Relaxed structures: P-1 Ca2V2O7(101) on I222 Ag2BaSnS4(001)

1 cell of Ca2V2O7(101) on 1 of Ag2BaSnS4(001), with [010] along [100]; the film is strained by +1.3% and −3.2% in the plane and +0.8% along its normal. The learned potential PET-MAD placed the film on the substrate, for up to three pairs of terminations. DFT then relaxed up to 6 Å on each side of the interface, with the rest of the substrate held and the rest of the film rigid, and the same atoms of each slab alone.

The interface (12 Ag, 6 Ba, 16 Ca, 56 O, 24 S, 6 Sn and 16 V atoms), relaxed in r2SCAN+rVV10:
136
Lattice="6.8451 0 0 0 7.1502 0 0 0 61.44" pbc="T T F"
Ag 6.836 0.015 6.739
S 4.918 1.414 6.67
S 1.908 5.763 6.669
Sn 3.416 0.009 7.916
Ba 0.001 3.582 8.179
S 2.076 1.412 9.385
S 4.763 5.752 9.373
Ag 6.844 0.006 9.695
Ag 3.42 3.58 10.505
S 5.463 2.164 10.731
S 1.377 4.994 10.733
Ba 3.423 0 12.089
Sn 0 3.575 12.089
S 1.39 2.184 13.468
S 5.455 4.966 13.468
Ag 3.423 3.575 13.613
Ag 0 0 14.611
S 4.813 1.391 14.755
S 2.032 5.759 14.755
Sn 3.423 0 16.134
Ba 0 3.575 16.134
S 2.032 1.391 17.513
S 4.813 5.759 17.513
Ag 0 0 17.657
Ag 3.423 3.575 18.655
S 5.455 2.184 18.8
S 1.39 4.966 18.8
Ba 3.423 0 20.179
Sn 0 3.575 20.179
S 1.39 2.184 21.558
S 5.455 4.966 21.558
Ag 3.423 3.575 21.702
Ag 0 0 22.7
S 4.813 1.391 22.845
S 2.032 5.759 22.845
Sn 3.423 0 24.223
Ba 0 3.575 24.223
S 2.027 1.41 25.573
S 4.806 5.752 25.592
Ag 0.005 7.135 25.751
Ag 3.502 3.583 26.719
S 1.419 4.939 26.878
S 5.498 2.124 26.982
Ba 3.295 0.055 28.23
Sn 0.057 3.565 28.311
S 5.369 5.04 29.411
S 1.419 2.232 29.745
Ag 3.387 3.646 29.78
O 2.178 6.379 30.521
Ca 6.809 6.825 31.121
O 4.584 0.244 31.565
V 3.268 6.327 31.827
O 3.705 4.777 32.151
O 0.071 5.274 32.736
O 0.231 1.262 32.808
O 2.499 6.788 33.402
Ca 4.927 1.552 33.624
O 2.653 2.351 33.633
V 1.555 1.102 33.84
V 6.258 5.094 34.25
O 5.25 3.73 34.352
Ca 2.925 4.505 34.428
O 5.306 6.524 34.673
O 1.016 1.029 35.433
O 0.717 4.843 35.365
O 4.811 1.502 35.946
O 3.269 5.892 36.201
O 2.713 3.173 36.439
V 4.568 6.903 36.503
Ca 0.38 2.898 36.726
Ca 1.248 6.493 37.09
V 3.898 2.426 37.31
O 5.777 6.198 37.378
O 5.223 3.397 37.645
O 3.628 0.677 37.844
O 0.646 1.209 38.419
O 0.942 4.531 38.471
O 3.131 2.807 39.132
Ca 5.61 4.813 39.393
O 3.333 5.496 39.434
V 2.239 4.229 39.577
V 0.039 1.176 40.013
Ca 3.511 0.596 40.195
O 5.787 7.064 40.158
O 5.997 2.603 40.459
O 1.335 0.871 41.118
O 1.634 4.191 41.171
O 5.502 4.733 41.744
O 3.905 2.005 41.948
O 3.345 6.357 42.213
V 5.229 2.979 42.274
Ca 1.028 6.061 42.498
Ca 1.901 2.564 42.877
V 4.551 5.648 43.096
O 6.429 2.27 43.165
O 5.876 6.619 43.432
O 4.28 3.899 43.631
O 1.298 4.431 44.206
O 1.595 0.603 44.258
O 3.783 6.029 44.919
Ca 6.263 0.885 45.18
O 3.986 1.567 45.221
V 2.891 0.301 45.363
V 0.692 4.398 45.799
O 6.439 3.136 45.944
Ca 4.163 3.818 45.982
O 6.65 5.825 46.246
O 1.987 4.093 46.905
O 2.287 0.263 46.958
O 6.154 0.805 47.531
O 4.558 5.227 47.735
O 3.997 2.429 48
V 5.882 6.201 48.061
Ca 1.681 2.133 48.285
Ca 2.554 5.787 48.664
V 5.209 1.723 48.87
O 0.215 5.456 48.935
O 6.499 2.736 49.206
O 4.956 7.132 49.423
O 1.918 0.465 49.952
O 2.24 3.824 49.994
O 4.452 2.116 50.718
Ca 0.041 4.088 51.031
O 4.599 4.893 50.998
V 3.544 3.577 51.1
V 1.371 0.366 51.54
O 0.275 6.271 51.721
Ca 4.872 7.09 51.756
O 0.449 1.824 51.978
O 2.701 0.161 52.573
O 2.866 3.507 52.62
O 6.168 3.788 53.384
V 6.556 2.21 53.624
O 5.159 1.217 53.796
Ca 3.002 1.867 54.05
O 0.887 1.977 54.793

The strained slab of P-1 Ca2V2O7(101) alone (16 Ca, 56 O and 16 V atoms), relaxed in r2SCAN+rVV10:
88
Lattice="6.8451 0 0 0 7.1502 0 0 0 38.4" pbc="T T F"
O 2.001 6.648 7.12
Ca 6.713 6.775 7.769
O 4.573 0.279 8.095
V 3.188 6.421 8.281
O 3.598 4.85 8.511
O 0.204 1.27 9.314
O 0.045 5.174 9.252
O 2.492 6.813 9.943
Ca 4.878 1.542 10.13
O 2.617 2.368 10.159
V 1.534 1.108 10.358
V 6.221 5.056 10.775
O 5.172 3.73 10.867
Ca 2.881 4.537 10.864
O 5.312 6.51 11.174
O 0.68 4.803 11.884
O 0.995 1.019 11.951
O 4.795 1.482 12.451
O 3.256 5.88 12.687
O 2.708 3.165 12.946
V 4.55 6.889 13.013
Ca 0.379 2.878 13.252
Ca 1.234 6.476 13.596
V 3.884 2.41 13.816
O 5.762 6.182 13.884
O 5.209 3.38 14.151
O 3.614 0.661 14.35
O 0.631 1.193 14.925
O 0.928 4.514 14.977
O 3.117 2.79 15.638
Ca 5.596 4.796 15.899
O 3.319 5.479 15.94
V 2.225 4.213 16.082
V 0.025 1.159 16.519
Ca 3.497 0.58 16.701
O 5.772 7.047 16.663
O 5.983 2.586 16.965
O 1.32 0.855 17.624
O 1.62 4.175 17.677
O 5.487 4.716 18.25
O 3.891 1.988 18.454
O 3.33 6.34 18.719
V 5.215 2.962 18.78
Ca 1.014 6.044 19.004
Ca 1.887 2.548 19.383
V 4.537 5.632 19.602
O 6.415 2.254 19.671
O 5.862 6.602 19.938
O 4.266 3.883 20.137
O 1.284 4.415 20.712
O 1.581 0.586 20.764
O 3.769 6.012 21.425
Ca 6.249 0.868 21.686
O 3.972 1.551 21.727
V 2.877 0.285 21.869
V 0.678 4.381 22.305
O 6.425 3.119 22.45
Ca 4.149 3.802 22.488
O 6.636 5.808 22.752
O 1.973 4.077 23.41
O 2.272 0.247 23.464
O 6.14 0.788 24.037
O 4.544 5.21 24.241
O 3.983 2.412 24.506
V 5.867 6.184 24.567
Ca 1.667 2.116 24.791
Ca 2.54 5.77 25.17
V 5.195 1.707 25.376
O 0.201 5.439 25.441
O 6.484 2.72 25.711
O 4.942 7.116 25.929
O 1.904 0.449 26.458
O 2.226 3.808 26.5
O 4.437 2.099 27.224
Ca 0.027 4.071 27.537
O 4.585 4.877 27.504
V 3.53 3.56 27.605
V 1.357 0.349 28.046
O 0.261 6.254 28.226
Ca 4.858 7.074 28.261
O 0.435 1.807 28.483
O 2.687 0.144 29.079
O 2.852 3.49 29.126
O 6.154 3.772 29.89
V 6.542 2.194 30.13
O 5.145 1.2 30.302
Ca 2.988 1.851 30.556
O 0.873 1.96 31.299
